Relaxed structures from a DFT study of Sn on N's site in free-standing monolayer h-BN

They can include metastable forms and reference structures, such as a clean host or a free molecule. Learned potentials proposed many of the starting structures, and made any amorphous part.

A slab (B144N143Sn, charge -1), relaxed in r2SCAN+rVV10:
288
Lattice="29.9931 0 0 -14.9966 25.9748 0 0 0 16" pbc="T T F"
B 9.991 -0.001 6.649
B 12.494 -0.001 6.588
B 14.997 -0.001 6.567
B 17.499 -0.001 6.588
B 20.002 -0.001 6.65
N 12.495 1.442 6.588
N 14.997 1.442 6.566
N 17.498 1.442 6.587
B 11.242 2.163 6.615
B 13.745 2.163 6.572
B 16.248 2.163 6.572
B 18.751 2.163 6.615
N 11.245 3.606 6.61
N 13.746 3.606 6.569
N 16.247 3.606 6.569
N 18.748 3.606 6.609
B 9.991 4.326 6.64
B 12.494 4.327 6.583
B 14.997 4.327 6.564
B 17.499 4.327 6.583
B 20.002 4.326 6.641
N 9.995 5.77 6.626
N 12.495 5.771 6.576
N 14.997 5.771 6.559
N 17.498 5.771 6.577
N 19.998 5.771 6.628
B 11.243 6.491 6.593
B 13.745 6.492 6.563
B 16.248 6.492 6.563
B 18.75 6.491 6.594
N 8.745 7.935 6.627
N 11.245 7.936 6.581
N 13.746 7.936 6.558
N 16.247 7.936 6.558
N 18.748 7.936 6.582
N 21.248 7.935 6.628
B 7.492 8.654 6.64
B 9.993 8.656 6.594
B 12.495 8.657 6.564
B 14.997 8.657 6.556
B 17.498 8.657 6.565
B 20 8.656 6.595
B 22.501 8.654 6.642
N 7.496 10.1 6.611
N 9.996 10.101 6.578
N 12.496 10.101 6.559
N 14.997 10.101 6.554
N 17.497 10.101 6.559
N 19.997 10.101 6.579
N 22.498 10.1 6.612
B -6.244 10.819 6.617
B 6.244 10.82 6.617
B 8.744 10.821 6.586
B 11.245 10.823 6.565
B 13.746 10.823 6.556
B 16.247 10.823 6.557
B 18.748 10.823 6.565
B 21.249 10.821 6.587
N -6.247 12.265 6.591
N -3.747 12.264 6.613
N -1.249 12.263 6.63
N 1.249 12.263 6.63
N 3.747 12.264 6.613
N 6.247 12.265 6.591
N 8.746 12.266 6.572
N 11.246 12.266 6.562
N 13.746 12.267 6.559
N 16.247 12.267 6.559
N 18.747 12.266 6.562
N 21.247 12.266 6.573
B -7.496 12.987 6.577
B -4.996 12.985 6.592
B -2.498 12.984 6.608
B 0 12.984 6.615
B 2.498 12.984 6.608
B 4.996 12.985 6.592
B 7.496 12.987 6.576
B 9.996 12.988 6.567
B 12.496 12.99 6.564
B 14.997 12.99 6.565
B 17.497 12.99 6.565
B 19.997 12.988 6.567
N -7.497 14.431 6.57
N -4.998 14.43 6.574
N -2.499 14.429 6.581
N 0 14.429 6.585
N 2.499 14.429 6.581
N 4.998 14.43 6.574
N 7.497 14.431 6.57
N 9.997 14.432 6.571
N 12.497 14.433 6.577
N 14.997 14.433 6.58
N 17.496 14.433 6.577
N 19.996 14.432 6.572
B -8.747 15.154 6.576
B -6.248 15.152 6.571
B -3.748 15.151 6.572
B -1.249 15.15 6.575
B 1.249 15.15 6.575
B 3.748 15.151 6.572
B 6.248 15.152 6.572
B 8.747 15.154 6.576
B 11.247 15.156 6.584
B 13.747 15.157 6.592
B 16.246 15.157 6.592
B 18.746 15.156 6.584
N -8.748 16.597 6.589
N -6.249 16.596 6.573
N -3.749 16.595 6.564
N -1.25 16.595 6.561
N 1.25 16.595 6.561
N 3.749 16.595 6.564
N 6.249 16.596 6.574
N 8.748 16.597 6.589
N 11.247 16.598 6.608
N 13.747 16.598 6.623
N 16.246 16.598 6.624
N 18.746 16.598 6.608
B -9.998 17.322 6.614
B -7.499 17.32 6.59
B -4.999 17.318 6.571
B -2.5 17.316 6.561
B 0 17.316 6.559
B 2.5 17.316 6.561
B 4.999 17.318 6.572
B 7.499 17.32 6.59
B 9.998 17.322 6.614
B 12.498 17.324 6.637
B 14.997 17.324 6.649
B 17.495 17.324 6.637
N -9.998 18.763 6.648
N -7.499 18.762 6.61
N -5 18.761 6.579
N -2.5 18.76 6.56
N 0 18.76 6.555
N 2.5 18.76 6.56
N 5 18.761 6.58
N 7.499 18.762 6.611
N 9.998 18.763 6.648
B -8.751 19.487 6.647
B -6.251 19.484 6.605
B -3.751 19.482 6.573
B -1.25 19.481 6.558
B 1.25 19.481 6.558
B 3.75 19.482 6.573
B 6.251 19.484 6.606
B 8.751 19.487 6.648
N -6.25 20.926 6.628
N -3.75 20.925 6.583
N -1.25 20.924 6.559
N 1.25 20.924 6.559
N 3.75 20.925 6.582
N 6.25 20.926 6.628
B -5.002 21.648 6.613
B -2.501 21.646 6.572
B 0 21.646 6.559
B 2.501 21.646 6.572
B 5.002 21.648 6.613
N -5.001 23.089 6.628
N -2.501 23.089 6.578
N 0 23.089 6.56
N 2.501 23.089 6.578
N 5.001 23.089 6.629
B -3.753 23.811 6.605
B -1.251 23.81 6.568
B 1.251 23.81 6.568
B 3.753 23.811 6.605
N -3.752 25.253 6.611
N -1.251 25.253 6.57
N 1.251 25.253 6.569
N 3.752 25.253 6.61
B 7.488 0 6.748
N 7.494 1.442 6.749
N 9.994 1.442 6.65
N 19.999 1.442 6.651
B 8.74 2.162 6.695
B 21.253 2.162 6.697
N 8.744 3.606 6.686
N 21.249 3.606 6.689
B 7.489 4.325 6.733
B 22.504 4.325 6.736
N 7.495 5.77 6.706
N 22.498 5.77 6.709
B 6.24 6.488 6.734
B 8.741 6.49 6.652
B 21.252 6.49 6.654
B 23.753 6.488 6.736
N 6.245 7.935 6.687
N 23.748 7.935 6.689
B -4.993 8.653 6.698
B 4.993 8.653 6.696
N -4.996 10.099 6.652
N -2.497 10.097 6.69
N 0 10.097 6.709
N 2.497 10.097 6.689
N 4.996 10.099 6.651
B -3.745 10.817 6.651
B -1.248 10.817 6.677
B 1.248 10.817 6.677
B 3.745 10.817 6.651
N 12.497 18.763 6.683
N 14.997 18.763 6.702
N 17.496 18.763 6.683
B -11.249 19.489 6.693
B 11.249 19.489 6.693
B 13.748 19.491 6.731
B 16.246 19.491 6.731
N -11.248 20.928 6.75
N -8.751 20.928 6.686
N 8.751 20.928 6.687
B -10.003 21.655 6.748
B -7.503 21.65 6.673
B 7.503 21.65 6.675
B 10.003 21.655 6.75
N -7.502 23.091 6.706
N 7.502 23.091 6.708
B -6.255 23.812 6.674
B 6.255 23.812 6.676
N -6.253 25.253 6.687
N 6.253 25.253 6.689
B 22.505 0 6.751
N 22.499 1.442 6.753
B 6.238 2.162 6.825
B 23.755 2.162 6.83
N 6.246 3.606 6.811
N 23.747 3.606 6.815
N 4.997 5.771 6.814
N 24.996 5.771 6.816
B -3.742 6.487 6.832
B 3.742 6.487 6.83
N -3.746 7.934 6.755
N -1.247 7.93 6.816
N 1.247 7.93 6.816
N 3.746 7.934 6.754
B -2.494 8.649 6.753
B 0 8.649 6.783
B 2.494 8.649 6.752
N 11.248 20.928 6.751
N 13.747 20.927 6.811
N 16.246 20.927 6.811
B -12.5 21.655 6.827
B 12.5 21.656 6.828
N -10.002 23.094 6.811
N 10.002 23.094 6.814
B -8.756 23.815 6.778
B 8.756 23.815 6.781
N -8.755 25.255 6.809
N 8.755 25.254 6.814
B 4.985 0.002 6.926
B 25.008 0.002 6.931
N 4.999 1.443 6.926
N 24.994 1.443 6.931
B 4.989 4.324 6.886
B 25.004 4.324 6.89
N -2.499 5.773 6.934
N 2.499 5.773 6.932
B -1.245 6.481 6.934
B 1.245 6.481 6.933
B 14.997 21.657 6.886
N -12.497 23.088 6.929
N 12.497 23.088 6.93
B -11.256 23.821 6.928
B 11.256 23.821 6.931
N 3.755 3.611 7.041
N 26.238 3.611 7.045
N 0 5.761 7.041
N 14.997 23.081 7.042
N -11.257 25.259 7.034
N 11.257 25.259 7.038
B 3.746 2.16 7.098
B 26.247 2.16 7.102
B -2.494 4.329 7.103
B 2.494 4.329 7.101
B -13.745 23.815 7.099
B 13.745 23.815 7.1
B 2.491 0.005 7.296
B 27.503 0.005 7.299
B 0 4.319 7.301
N 2.532 1.453 7.376
N 27.462 1.453 7.379
N -1.274 3.63 7.38
N 1.275 3.63 7.378
N -13.739 25.22 7.376
N 13.74 25.22 7.378
B 1.394 2.247 7.876
B 28.6 2.247 7.878
B 14.997 25.808 7.876
Sn 0.001 1.442 9.446
